Relaxed point defects in MgZn3O4 (P-4m2)

Each is one defect in a periodic cell, named by the atoms that it adds and removes. Nearby atoms may have rearranged, and its site needn't be the most stable one. Unless it was free, the lattice is the bulk crystal's, which may come from another functional.

O in place of one Zn atom (Mg16O65Zn47, charge -2), loosely relaxed in r2SCAN:
128
Lattice="6.4619 6.4619 0 -6.4619 6.4619 0 0 0 18.086" pbc="T T T"
O -0.002 6.441 -0.001
O -0.003 9.678 0.008
Zn -3.231 4.819 1.11
Zn 3.225 4.818 1.111
Zn -3.191 8.054 1.105
Zn 3.184 8.055 1.105
Zn -0.003 1.588 1.171
Zn -0.002 4.813 1.164
Zn -0.004 8.058 1.156
Zn -0.005 11.306 1.186
O -4.816 4.827 2.234
O -1.642 4.816 2.231
O 1.637 4.815 2.232
O 4.81 4.827 2.236
O -4.793 8.049 2.187
O 4.787 8.048 2.185
O -1.612 8.055 2.277
O 1.606 8.055 2.275
Mg -1.589 3.16 3.402
Mg 1.584 3.159 3.404
Mg -1.603 6.415 3.395
Mg 1.602 6.417 3.395
Mg -4.852 6.477 3.396
Mg 4.851 6.48 3.398
Mg -1.617 9.697 3.394
Mg 1.614 9.697 3.392
O -0.002 3.914 4.307
O 0 12.659 4.31
O -0.005 2.346 4.359
O -3.212 6.441 4.489
O 3.211 6.442 4.49
O 0 6.539 4.509
O -3.236 9.68 4.485
O -0.001 9.674 4.479
O 3.232 9.682 4.485
Zn -3.241 4.827 5.642
Zn 3.239 4.827 5.641
Zn -3.273 8.061 5.649
Zn -0.002 11.346 5.637
Zn 0.002 8.133 5.658
Zn 3.278 8.064 5.65
Zn -0.002 5.057 5.845
O -1.597 8.075 6.798
O 1.601 8.075 6.798
O -1.619 11.272 6.803
O 1.617 11.272 6.802
O -1.658 4.88 6.852
O 1.655 4.878 6.851
O -4.653 8.066 6.938
O 4.662 8.068 6.934
Zn -1.605 3.2 7.902
Zn 1.606 3.199 7.901
Zn -4.873 6.458 7.883
Zn 4.872 6.46 7.882
Zn -1.639 9.674 7.929
Zn 1.639 9.674 7.929
Zn -1.662 6.504 7.961
Zn 1.66 6.503 7.96
O -3.239 3.243 9.113
O 0.001 3.249 9.086
O 3.24 3.244 9.113
O -3.246 6.438 9.122
O 3.247 6.44 9.12
O 0 6.469 9.077
O 0 9.679 9.075
O 0 12.886 9.085
Zn 0 1.601 10.149
Zn -3.236 4.836 10.217
Zn 3.238 4.839 10.217
Zn 0 4.854 10.192
Zn -3.26 8.075 10.177
Zn 0 8.078 10.2
Zn 3.259 8.075 10.179
Zn 0.001 11.286 10.195
O -1.596 1.611 11.341
O 1.596 1.611 11.341
O -1.627 8.07 11.339
O 1.626 8.07 11.339
O -1.608 4.841 11.359
O 1.61 4.841 11.358
O -1.604 11.299 11.367
O 1.606 11.298 11.366
Zn -1.609 3.218 12.461
Zn 1.607 3.218 12.46
Zn -4.853 6.463 12.46
Zn -1.622 6.46 12.461
Zn 1.62 6.46 12.461
Zn 4.852 6.464 12.461
Zn -1.622 9.676 12.464
Zn 1.62 9.676 12.465
O 0 3.216 13.615
O -3.235 6.456 13.613
O -0.001 6.453 13.606
O 3.234 6.457 13.613
O -3.237 9.681 13.612
O -0.001 9.68 13.607
O 3.236 9.681 13.613
O 0 12.921 13.614
Mg -0.001 1.605 14.715
Mg -3.231 4.837 14.71
Mg -0.001 4.834 14.7
Mg 3.229 4.837 14.709
Mg -3.232 8.068 14.717
Mg -0.001 8.067 14.7
Mg 3.23 8.069 14.717
Mg -0.001 11.3 14.697
O -1.611 4.82 15.801
O 1.609 4.822 15.801
O -4.849 8.054 15.809
O -1.608 8.059 15.802
O 1.606 8.062 15.802
O 4.847 8.052 15.808
O -1.611 11.291 15.797
O 1.609 11.292 15.797
Zn -1.598 6.436 16.946
Zn 1.595 6.439 16.945
Zn -1.592 9.679 16.949
Zn -1.611 3.202 16.961
Zn 1.607 3.204 16.961
Zn -4.856 6.438 16.963
Zn 4.85 6.436 16.963
Zn 1.587 9.682 16.95
O -3.218 6.437 18.039
O 3.213 6.436 18.039
O -3.218 9.668 18.036
O 3.213 9.668 18.035
O -0.002 3.206 18.078
O -0.003 12.899 18.077

O in place of one Zn atom (Mg16O65Zn47, charge -1, atomic moments summing to 0.9 μB), loosely relaxed in r2SCAN:
128
Lattice="6.4619 6.4619 0 -6.4619 6.4619 0 0 0 18.086" pbc="T T T"
O 0 6.443 0.01
O 0 9.679 0.006
Zn -0.001 1.593 1.137
Zn -3.216 4.819 1.113
Zn -0.001 4.815 1.147
Zn 3.216 4.82 1.112
Zn -3.216 8.055 1.121
Zn -0.001 8.065 1.148
Zn 3.216 8.056 1.122
Zn 0 11.304 1.167
O -4.812 4.829 2.231
O 4.811 4.829 2.23
O -4.831 8.071 2.243
O 4.831 8.071 2.245
O -1.623 4.82 2.264
O 1.622 4.821 2.263
O -1.618 8.066 2.274
O 1.617 8.067 2.274
Mg -1.667 3.189 3.402
Mg 1.667 3.189 3.399
Mg -1.614 6.442 3.385
Mg 1.612 6.442 3.384
Mg -4.844 6.457 3.392
Mg 4.843 6.456 3.392
Mg -1.606 9.703 3.386
Mg 1.606 9.703 3.386
O 0.001 3.724 4.346
O -0.001 12.644 4.312
O -3.213 6.446 4.492
O 3.211 6.445 4.491
O -0.001 6.493 4.497
O -3.207 9.691 4.509
O -0.001 9.661 4.483
O 3.206 9.69 4.51
O 0.004 2.281 4.619
Zn -0.002 11.322 5.644
Zn -3.26 4.847 5.658
Zn 3.259 4.846 5.657
Zn -3.249 8.057 5.653
Zn -0.003 8.118 5.654
Zn 3.246 8.055 5.653
Zn 0 5.081 5.843
O -1.647 4.869 6.825
O 1.647 4.87 6.825
O -1.599 8.062 6.796
O 1.595 8.061 6.795
O -1.609 11.28 6.81
O 1.607 11.279 6.809
O -4.708 8.08 6.87
O 4.702 8.079 6.873
Zn -1.606 3.198 7.902
Zn 1.603 3.199 7.902
Zn -4.88 6.479 7.876
Zn 4.877 6.479 7.877
Zn -1.633 9.673 7.933
Zn 1.631 9.672 7.932
Zn -1.655 6.487 7.97
Zn 1.653 6.488 7.97
O -3.232 3.24 9.087
O -0.001 3.241 9.067
O 3.228 3.24 9.087
O -3.261 6.452 9.09
O -0.002 6.458 9.069
O 3.258 6.451 9.092
O -0.001 9.676 9.066
O -0.001 12.901 9.069
Zn -0.002 1.604 10.164
Zn -3.247 4.843 10.201
Zn -0.003 4.839 10.195
Zn 3.24 4.842 10.202
Zn -3.258 8.08 10.184
Zn -0.002 8.073 10.2
Zn 3.256 8.08 10.185
Zn -0.003 11.295 10.186
O -1.601 1.613 11.336
O 1.598 1.613 11.335
O -1.62 4.845 11.337
O 1.614 4.844 11.338
O -1.628 8.071 11.327
O 1.626 8.072 11.326
O -1.608 11.3 11.346
O 1.603 11.3 11.346
Zn -1.614 3.227 12.458
Zn 1.611 3.226 12.458
Zn -4.853 6.46 12.457
Zn -1.623 6.459 12.457
Zn 1.62 6.46 12.456
Zn 4.85 6.459 12.458
Zn -1.619 9.682 12.46
Zn 1.617 9.682 12.459
O -0.001 3.224 13.606
O -3.236 6.456 13.604
O -0.001 6.457 13.597
O 3.233 6.456 13.605
O -3.235 9.684 13.606
O -0.001 9.682 13.602
O 3.232 9.684 13.606
O -0.001 12.916 13.607
Mg 0 1.606 14.704
Mg -3.231 4.839 14.706
Mg 0 4.841 14.698
Mg 3.23 4.839 14.706
Mg -3.231 8.069 14.709
Mg 0 8.068 14.7
Mg 3.23 8.069 14.709
Mg 0 11.298 14.702
O -1.612 4.829 15.805
O 1.611 4.829 15.806
O -4.848 8.053 15.807
O -1.61 8.059 15.807
O 1.61 8.059 15.807
O 4.848 8.053 15.807
O -1.614 11.287 15.806
O 1.613 11.287 15.806
Zn -1.61 3.206 16.945
Zn 1.609 3.206 16.946
Zn -1.6 6.441 16.95
Zn -4.848 6.435 16.955
Zn 1.6 6.442 16.95
Zn 4.847 6.436 16.955
Zn -1.602 9.673 16.955
Zn 1.602 9.673 16.955
O 0 3.211 18.076
O -3.22 6.443 18.062
O 3.22 6.444 18.063
O -3.232 9.665 18.056
O 3.231 9.665 18.056
O 0 12.906 18.078

Mg in place of one O atom (Mg17O63Zn48, charge +2), relaxed in r2SCAN:
128
Lattice="6.4619 6.4619 0 -6.4619 6.4619 0 0 0 18.086" pbc="T T T"
O -3.214 3.232 0.013
O 0.014 3.234 0.014
O -6.442 6.463 0.001
O -3.208 6.463 0
O 0.012 6.463 0.009
O 3.239 6.463 0.01
O -3.214 9.694 0.014
O 0.014 9.692 0.014
Zn -0.023 1.615 1.135
Zn 3.228 4.847 1.142
Zn -3.231 4.856 1.136
Zn -0.01 4.853 1.143
Zn -3.231 8.07 1.136
Zn -0.01 8.073 1.143
Zn 3.228 8.08 1.142
Zn -0.022 11.312 1.135
O -1.627 1.626 2.299
O 1.601 1.606 2.262
O 1.613 4.846 2.283
O 4.835 4.838 2.299
O -1.621 4.855 2.284
O -1.621 8.07 2.284
O 1.613 8.079 2.283
O 1.601 11.318 2.262
Mg 1.59 3.217 3.346
Mg 1.59 9.708 3.346
Mg -1.633 3.252 3.384
Mg -4.861 6.462 3.36
Mg -1.64 6.463 3.385
Mg 1.594 6.463 3.364
Mg 4.835 6.463 3.371
Mg -1.633 9.674 3.383
O -0.005 3.245 4.498
O -3.271 3.3 4.488
O -3.263 6.463 4.5
O -0.012 6.462 4.494
O 3.217 6.463 4.504
O 6.445 6.462 4.499
O -3.271 9.625 4.487
O -0.005 9.68 4.498
Zn 3.148 4.787 5.523
Zn 3.148 8.138 5.523
Zn 0.032 1.628 5.586
Zn -0.031 4.861 5.618
Zn -0.031 8.064 5.618
Zn 0.033 11.297 5.586
Zn -3.291 4.891 5.666
Zn -3.292 8.035 5.665
O -1.658 1.707 6.689
O -1.657 11.217 6.688
O -4.91 4.922 6.847
O -1.64 4.861 6.77
O 1.616 4.858 6.769
O -4.91 8.003 6.846
O -1.64 8.063 6.77
O 1.616 8.067 6.769
Zn 4.59 6.462 7.384
Zn 1.633 3.219 7.822
Zn 1.634 9.706 7.823
Zn -1.61 3.267 7.887
Zn -1.673 6.462 7.896
Zn 1.579 6.463 7.879
Zn -1.611 9.657 7.886
Zn -5.096 6.463 8.111
O -3.235 3.272 9.015
O 0.023 3.294 9.008
O -3.295 6.462 9.042
O -0.008 6.462 9.023
O 3.33 6.461 9.041
O 0.023 9.629 9.008
O -3.235 9.651 9.014
Mg 5.028 6.461 9.972
Zn 0.302 1.803 10.148
Zn 3.096 4.693 10.178
Zn -3.16 4.878 10.178
Zn -0.009 4.89 10.182
Zn -3.159 8.046 10.178
Zn -0.009 8.033 10.182
Zn 3.097 8.229 10.179
Zn 0.3 11.116 10.151
O 4.907 4.937 11.184
O 4.907 7.984 11.183
O -1.586 4.828 11.329
O 1.597 4.847 11.339
O -1.585 8.095 11.329
O 1.597 8.076 11.339
O -4.741 4.819 11.381
O -4.741 8.104 11.381
Zn -1.594 3.198 12.443
Zn -1.595 9.725 12.444
Zn 1.639 3.254 12.545
Zn -4.796 6.462 12.501
Zn -1.589 6.462 12.483
Zn 1.621 6.462 12.499
Zn 1.639 9.67 12.545
Zn 4.877 6.462 12.632
O -3.18 3.196 13.59
O -0.004 3.209 13.588
O -6.413 6.461 13.62
O -3.192 6.462 13.609
O 0.017 6.462 13.606
O 3.24 6.462 13.614
O -3.18 9.727 13.59
O -0.005 9.714 13.589
Mg -3.198 4.835 14.721
Mg 0.005 4.839 14.727
Mg -3.198 8.088 14.722
Mg 0.005 8.084 14.727
Mg 0.027 1.622 14.758
Mg 3.247 4.846 14.763
Mg 3.247 8.078 14.763
Mg 0.027 11.302 14.759
O -1.594 1.611 15.827
O -4.811 4.837 15.814
O -1.597 4.84 15.819
O 1.62 4.842 15.816
O -4.811 8.086 15.814
O -1.597 8.084 15.819
O 1.62 8.082 15.816
O -1.594 11.312 15.827
Zn -1.598 3.236 16.981
Zn 1.633 3.232 16.984
Zn -4.817 6.462 16.967
Zn -1.594 6.462 16.964
Zn 1.621 6.462 16.975
Zn 4.861 6.462 16.985
Zn -1.598 9.688 16.981
Zn 1.633 9.693 16.984

Mg in place of one O atom (Mg17O63Zn48, charge +4), relaxed in r2SCAN:
128
Lattice="6.4619 6.4619 0 -6.4619 6.4619 0 0 0 18.086" pbc="T T T"
O 0.001 3.218 0.014
O 0.001 6.443 0.002
O 0 9.667 0.014
O 0.001 12.899 0.018
Zn 0.001 1.594 1.102
Zn -3.229 4.827 1.094
Zn 0.001 4.84 1.109
Zn 3.231 4.829 1.094
Zn 0.001 8.048 1.113
Zn -3.228 8.055 1.097
Zn 3.23 8.055 1.097
Zn 0.001 11.277 1.114
O -1.62 4.85 2.269
O 1.623 4.852 2.269
O -4.849 8.056 2.265
O -1.622 8.055 2.264
O 1.624 8.055 2.263
O 4.851 8.055 2.265
O -1.623 11.283 2.269
O 1.625 11.281 2.269
Mg -1.606 3.222 3.286
Mg 1.608 3.224 3.284
Mg -4.838 6.436 3.306
Mg 4.839 6.437 3.309
Mg -1.613 6.457 3.336
Mg 1.617 6.459 3.338
Mg -1.609 9.666 3.315
Mg 1.611 9.664 3.316
O 0.002 3.258 4.473
O -3.253 6.46 4.511
O 0.001 6.467 4.486
O 3.254 6.461 4.513
O -3.258 9.645 4.456
O 3.258 9.643 4.456
O 0 9.661 4.474
O 0.002 12.893 4.466
Zn 0.009 1.614 5.391
Zn -3.194 4.787 5.483
Zn 3.193 4.79 5.483
Zn -3.17 8.083 5.547
Zn -0.001 11.271 5.537
Zn 0.001 4.873 5.574
Zn 0.006 8.069 5.585
Zn 3.182 8.084 5.558
O -1.632 4.891 6.745
O 1.632 4.89 6.747
O -1.62 11.239 6.71
O 1.619 11.238 6.709
O -1.635 8.074 6.769
O 1.638 8.074 6.772
O -1.517 1.574 6.908
O 1.507 1.573 6.911
Zn -4.249 6.316 7.554
Zn 4.242 6.315 7.555
Zn -1.782 3.412 7.921
Zn 1.779 3.403 7.917
Zn -1.527 6.497 7.902
Zn 1.524 6.497 7.902
Zn -1.593 9.665 7.91
Zn 1.592 9.665 7.91
Mg -0.008 1.439 8.082
O -0.003 3.094 9.04
O -0.002 6.428 9.078
O -3.178 6.47 9.073
O 3.174 6.468 9.075
O -3.183 9.713 9.075
O -0.001 9.666 9.052
O 3.181 9.715 9.078
Zn -0.001 8.023 10.249
Zn -3.187 8.101 10.223
Zn 3.182 8.1 10.222
Zn -3.236 4.857 10.257
Zn -0.003 4.885 10.261
Zn 3.224 4.853 10.255
Zn -0.003 10.925 10.484
Zn 0 2.061 10.799
O -1.613 4.818 11.323
O 1.605 4.818 11.325
O -4.841 4.853 11.344
O 4.833 4.853 11.341
O -1.606 8.076 11.34
O 1.603 8.077 11.342
O -4.768 8.082 11.369
O 4.767 8.081 11.366
Zn -1.61 6.456 12.519
Zn 1.608 6.458 12.521
Zn -1.693 3.295 12.595
Zn 1.689 3.297 12.598
Zn -4.825 6.441 12.555
Zn 4.823 6.441 12.553
Zn -1.627 9.654 12.554
Zn 1.624 9.655 12.556
O -0.002 0.001 13.589
O -0.002 3.213 13.561
O -3.214 6.448 13.618
O -0.002 6.448 13.602
O 3.213 6.449 13.617
O -0.002 9.694 13.605
O -3.2 9.693 13.663
O 3.199 9.692 13.663
Mg -0.001 1.608 14.743
Mg -0.001 4.836 14.743
Mg -0.001 8.066 14.747
Mg -3.241 4.853 14.789
Mg 3.241 4.854 14.789
Mg -3.223 8.056 14.775
Mg 3.222 8.056 14.776
Mg 0 11.308 14.75
O -1.607 4.825 15.82
O 1.606 4.824 15.82
O -4.854 8.062 15.817
O -1.605 8.06 15.829
O 1.604 8.06 15.829
O 4.853 8.063 15.818
O -1.601 11.301 15.835
O 1.6 11.3 15.835
Zn -1.606 3.212 16.97
Zn 1.608 3.211 16.97
Zn -1.606 6.441 16.967
Zn 1.607 6.44 16.967
Zn -4.858 6.452 16.976
Zn 4.861 6.453 16.976
Zn -1.605 9.675 16.972
Zn 1.606 9.675 16.972
O -3.231 6.443 18.077
O 3.232 6.443 18.076
O -3.233 9.673 18.082
O 3.234 9.673 18.081

Mg in place of one O atom (Mg17O63Zn48, charge +3, atomic moments summing to 0.5 μB), relaxed in r2SCAN:
128
Lattice="6.4619 6.4619 0 -6.4619 6.4619 0 0 0 18.086" pbc="T T T"
O -3.221 3.23 0.011
O 0.009 3.231 0.014
O -3.217 6.462 -0.002
O 0.005 6.462 0.004
O -3.221 9.695 0.011
O 0.009 9.694 0.014
Zn -0.015 1.607 1.125
Zn -3.236 4.855 1.128
Zn -0.006 4.854 1.13
Zn 3.227 4.852 1.13
Zn -3.236 8.069 1.128
Zn -0.005 8.07 1.13
Zn 3.227 8.072 1.13
Zn -0.015 11.318 1.125
O 1.602 1.604 2.26
O 4.839 4.848 2.28
O -4.86 4.859 2.26
O -1.619 4.854 2.268
O 1.614 4.851 2.272
O -1.619 8.07 2.268
O 1.614 8.073 2.272
O 4.839 8.076 2.28
Mg -1.619 3.242 3.343
Mg 1.595 3.221 3.323
Mg -1.619 9.683 3.343
Mg 1.595 9.703 3.323
Mg -4.856 6.462 3.352
Mg -1.623 6.462 3.357
Mg 1.604 6.462 3.353
Mg 4.84 6.462 3.358
O -3.253 3.274 4.448
O -3.253 9.651 4.448
O -0.002 3.252 4.477
O -3.245 6.462 4.485
O -0.005 6.462 4.488
O 3.227 6.462 4.506
O 6.451 6.462 4.498
O -0.002 9.672 4.477
Zn 3.152 4.785 5.508
Zn 3.153 8.139 5.508
Zn 0.013 1.639 5.554
Zn -3.226 4.856 5.583
Zn -0.024 4.857 5.595
Zn -3.226 8.068 5.583
Zn -0.024 8.068 5.595
Zn 0.013 11.286 5.554
O -1.644 1.698 6.696
O -1.644 11.226 6.695
O 1.589 1.615 6.77
O -1.632 4.856 6.764
O 1.624 4.863 6.763
O -1.632 8.068 6.764
O 1.623 8.062 6.763
O 1.589 11.311 6.771
Zn 4.5 6.462 7.37
Zn 1.61 3.243 7.838
Zn -4.682 6.463 7.769
Zn 1.61 9.682 7.838
Zn -1.638 3.261 7.876
Zn -1.594 6.462 7.865
Zn 1.584 6.462 7.859
Zn -1.639 9.663 7.876
O -3.254 3.266 9.022
O -0.005 3.31 9.01
O -3.23 6.462 9.044
O 0.021 6.462 9.024
O -0.005 9.613 9.01
O -3.254 9.658 9.022
O 3.358 6.462 9.063
Mg 5.083 6.462 9.98
Zn 3.083 4.708 10.184
Zn -3.194 4.866 10.182
Zn -0.025 4.923 10.2
Zn -0.025 8.001 10.2
Zn -3.194 8.058 10.182
Zn 3.083 8.216 10.184
Zn 0.187 2.064 10.393
Zn 0.187 10.86 10.393
O 4.887 4.942 11.206
O 4.887 7.982 11.206
O -1.608 4.829 11.329
O -1.608 8.095 11.329
O -4.759 4.825 11.393
O 1.582 4.838 11.351
O -4.759 8.099 11.394
O 1.582 8.086 11.351
Zn -1.606 3.246 12.499
Zn -4.811 6.462 12.53
Zn -1.606 6.462 12.501
Zn 1.598 6.462 12.518
Zn -1.606 9.678 12.5
Zn 1.657 3.266 12.592
Zn 1.657 9.658 12.592
Zn 4.854 6.462 12.675
O -3.178 3.201 13.623
O -0.002 3.211 13.594
O -6.427 6.462 13.629
O -3.203 6.462 13.618
O -0.002 6.462 13.612
O 3.214 6.462 13.627
O -3.179 9.722 13.623
O -0.002 9.712 13.594
Mg 0.001 4.844 14.746
Mg 0.001 8.079 14.747
Mg 0.024 1.622 14.774
Mg -3.204 4.845 14.753
Mg 3.241 4.85 14.79
Mg -3.204 8.078 14.753
Mg 3.241 8.074 14.791
Mg 0.024 11.302 14.774
O -1.595 1.612 15.83
O -4.819 4.839 15.821
O -1.599 4.84 15.827
O 1.612 4.841 15.822
O -4.819 8.085 15.821
O -1.599 8.083 15.827
O 1.612 8.083 15.822
O -1.595 11.312 15.83
Zn -1.604 3.234 16.989
Zn 1.624 3.231 16.991
Zn -4.824 6.462 16.975
Zn -1.602 6.462 16.976
Zn 1.61 6.462 16.979
Zn 4.858 6.462 16.988
Zn -1.604 9.69 16.989
Zn 1.625 9.693 16.991
O -6.446 6.462 18.079
O 3.232 6.462 18.082

Mg in place of one O atom (Mg17O63Zn48, charge +1, atomic moments summing to 0.6 μB), relaxed in r2SCAN:
128
Lattice="6.4619 6.4619 0 -6.4619 6.4619 0 0 0 18.086" pbc="T T T"
O -3.217 3.232 0.015
O 0.011 3.233 0.016
O -6.445 6.463 0.002
O -3.21 6.463 0.002
O 0.008 6.463 0.012
O 3.234 6.463 0.011
O -3.217 9.694 0.015
O 0.011 9.692 0.016
Zn -0.023 1.613 1.137
Zn 3.227 4.847 1.144
Zn -3.232 4.856 1.138
Zn -0.012 4.852 1.145
Zn -3.232 8.07 1.138
Zn -0.012 8.073 1.145
Zn 3.227 8.08 1.144
Zn -0.023 11.312 1.137
O 1.6 1.607 2.258
O 1.611 4.846 2.277
O 4.834 4.838 2.293
O -1.623 4.855 2.281
O -1.623 8.07 2.28
O 1.611 8.079 2.277
O 4.834 8.088 2.293
O 1.601 11.318 2.258
Mg 1.592 3.218 3.349
Mg 1.592 9.707 3.35
Mg -1.635 3.251 3.389
Mg -4.86 6.462 3.362
Mg -1.643 6.463 3.389
Mg 1.594 6.463 3.368
Mg 4.835 6.463 3.373
Mg -1.635 9.674 3.388
O -0.005 3.244 4.485
O -3.272 3.299 4.48
O -3.265 6.463 4.493
O -0.015 6.462 4.481
O 3.218 6.463 4.489
O 6.448 6.462 4.485
O -3.272 9.627 4.479
O -0.005 9.681 4.485
Zn 3.152 4.79 5.53
Zn 3.152 8.135 5.53
Zn 0.033 1.627 5.588
Zn -0.031 4.861 5.621
Zn -0.031 8.064 5.62
Zn 0.034 11.297 5.588
Zn -3.294 4.891 5.673
Zn -3.295 8.034 5.672
O -1.651 1.703 6.674
O -1.65 11.221 6.674
O -4.912 4.925 6.839
O -1.641 4.86 6.759
O 1.614 4.858 6.757
O -4.912 8 6.838
O -1.642 8.064 6.759
O 1.613 8.067 6.756
Zn 4.585 6.462 7.407
Zn 1.637 3.22 7.824
Zn 1.637 9.704 7.824
Zn -1.611 3.264 7.885
Zn -1.674 6.462 7.897
Zn 1.583 6.462 7.886
Zn -1.611 9.66 7.885
Zn -5.105 6.463 8.127
O -3.233 3.276 9.012
O 0.024 3.29 9.002
O -3.295 6.462 9.038
O -0.013 6.462 9.019
O 3.331 6.462 9.042
O -3.233 9.647 9.011
O 0.023 9.633 9.002
Mg 5.032 6.461 9.971
Zn 0.319 1.795 10.136
Zn 0.317 11.126 10.139
Zn 3.097 4.696 10.177
Zn -3.151 4.88 10.176
Zn -0.006 4.889 10.178
Zn -3.151 8.043 10.176
Zn -0.006 8.034 10.178
Zn 3.097 8.227 10.177
O 4.923 4.938 11.189
O 4.922 7.984 11.189
O -1.582 4.826 11.338
O 1.595 4.841 11.348
O -1.582 8.097 11.339
O 1.594 8.083 11.348
O -4.735 4.825 11.389
O -4.735 8.099 11.389
Zn -1.592 3.191 12.435
Zn -1.592 9.732 12.436
Zn 1.639 3.252 12.54
Zn -4.797 6.462 12.501
Zn -1.587 6.462 12.478
Zn 1.62 6.462 12.489
Zn 1.639 9.672 12.541
Zn 4.873 6.462 12.625
O -3.179 3.199 13.601
O -0.005 3.207 13.602
O -6.416 6.461 13.632
O -3.191 6.462 13.622
O 0.018 6.462 13.619
O 3.238 6.462 13.627
O -3.179 9.724 13.601
O -0.005 9.716 13.602
Mg -3.198 4.835 14.719
Mg 0.006 4.838 14.723
Mg -3.199 8.088 14.72
Mg 0.005 8.085 14.723
Mg 0.024 1.62 14.757
Mg 3.244 4.845 14.758
Mg 3.244 8.078 14.759
Mg 0.024 11.303 14.757
O -1.598 1.611 15.835
O -4.812 4.838 15.822
O -1.597 4.839 15.826
O 1.619 4.841 15.825
O -4.812 8.086 15.822
O -1.597 8.085 15.826
O 1.619 8.083 15.825
O -1.598 11.312 15.835
Zn -1.601 3.236 16.98
Zn 1.63 3.231 16.984
Zn -4.818 6.462 16.966
Zn -1.596 6.462 16.961
Zn 1.615 6.462 16.972
Zn 4.856 6.462 16.985
Zn -1.601 9.689 16.98
Zn 1.63 9.693 16.984

Zn in place of one O atom (Mg16O63Zn49, charge +2), loosely relaxed in r2SCAN:
128
Lattice="6.4619 6.4619 0 -6.4619 6.4619 0 0 0 18.086" pbc="T T T"
O -0.005 3.231 0.014
O 3.228 3.231 0.013
O -6.457 6.462 0.002
O -3.231 6.462 0.005
O -0.011 6.462 0.005
O 3.224 6.462 0.001
O -0.005 9.693 0.014
O 3.228 9.693 0.013
Zn -0.014 1.611 1.132
Zn 3.225 4.85 1.133
Zn -3.24 4.852 1.134
Zn -0.016 4.852 1.134
Zn -3.24 8.072 1.134
Zn -0.016 8.071 1.134
Zn 3.225 8.074 1.133
Zn -0.014 11.313 1.133
O 1.602 1.61 2.272
O 1.608 4.85 2.27
O 4.838 4.843 2.284
O -1.627 4.854 2.277
O -1.627 8.07 2.277
O 1.608 8.074 2.27
O 4.838 8.081 2.284
O 1.602 11.314 2.272
Mg 1.605 3.23 3.344
Mg 1.606 9.694 3.344
Mg -1.62 3.242 3.362
Mg -4.853 6.462 3.362
Mg -1.627 6.462 3.373
Mg 1.603 6.462 3.358
Mg 4.845 6.462 3.362
Mg -1.62 9.682 3.362
O -3.247 3.259 4.474
O 0.001 3.256 4.483
O -3.247 6.462 4.498
O -0.005 6.462 4.488
O 3.227 6.462 4.484
O 6.457 6.462 4.499
O -3.247 9.665 4.474
O 0.001 9.668 4.482
Zn 3.191 4.82 5.547
Zn 3.191 8.104 5.547
Zn 0.016 1.642 5.567
Zn -3.233 4.853 5.61
Zn -0.012 4.862 5.614
Zn -3.233 8.071 5.61
Zn -0.012 8.063 5.614
Zn 0.017 11.282 5.567
O -1.63 1.679 6.705
O -1.63 11.245 6.705
O 1.586 1.609 6.788
O -1.628 4.857 6.769
O 1.629 4.867 6.762
O -1.628 8.067 6.769
O 1.629 8.058 6.761
O 1.586 11.316 6.788
Zn 4.723 6.462 7.545
Zn 1.635 3.254 7.85
Zn -4.763 6.463 7.833
Zn 1.636 9.671 7.85
Zn -1.617 3.253 7.884
Zn -1.605 6.462 7.885
Zn 1.611 6.463 7.882
Zn -1.617 9.671 7.884
O -3.233 3.257 9.025
O 0.017 3.297 9.01
O -3.251 6.462 9.045
O 0.015 6.462 9.028
O 0.017 9.626 9.01
O -3.233 9.668 9.024
O 3.307 6.462 9.093
Zn 5.224 6.462 9.888
Zn 0.186 1.863 10.238
Zn 3.106 4.734 10.194
Zn -3.189 4.857 10.182
Zn -0.015 4.895 10.193
Zn -0.015 8.029 10.193
Zn -3.188 8.068 10.182
Zn 3.107 8.191 10.194
Zn 0.186 11.059 10.24
O 4.852 4.919 11.246
O 4.852 8.004 11.246
O -1.606 4.833 11.326
O 1.579 4.843 11.349
O -1.605 8.092 11.326
O 1.58 8.082 11.349
O -4.775 4.824 11.365
O -4.775 8.101 11.364
Zn -1.603 3.227 12.476
Zn 1.639 3.255 12.545
Zn -4.823 6.463 12.495
Zn -1.617 6.463 12.484
Zn 1.591 6.463 12.504
Zn -1.603 9.696 12.477
Zn 1.639 9.67 12.545
Zn 4.837 6.462 12.618
O -3.194 3.21 13.607
O -0.004 3.216 13.598
O -6.44 6.462 13.612
O -3.219 6.462 13.609
O -0.014 6.462 13.613
O 3.205 6.462 13.627
O -3.194 9.714 13.607
O -0.004 9.708 13.597
Mg -3.219 4.843 14.734
Mg -0.005 4.843 14.737
Mg -3.219 8.081 14.734
Mg -0.005 8.081 14.737
Mg 0.011 1.618 14.753
Mg 3.23 4.846 14.765
Mg 3.23 8.078 14.765
Mg 0.011 11.306 14.753
O -1.608 1.613 15.826
O -4.832 4.841 15.82
O -1.613 4.841 15.823
O 1.607 4.84 15.824
O -4.833 8.083 15.82
O -1.613 8.083 15.823
O 1.607 8.083 15.824
O -1.608 11.311 15.826
Zn -1.619 3.234 16.981
Zn 1.611 3.229 16.985
Zn -4.837 6.462 16.97
Zn -1.622 6.462 16.968
Zn 1.6 6.462 16.975
Zn 4.848 6.462 16.982
Zn -1.619 9.691 16.981
Zn 1.611 9.695 16.985
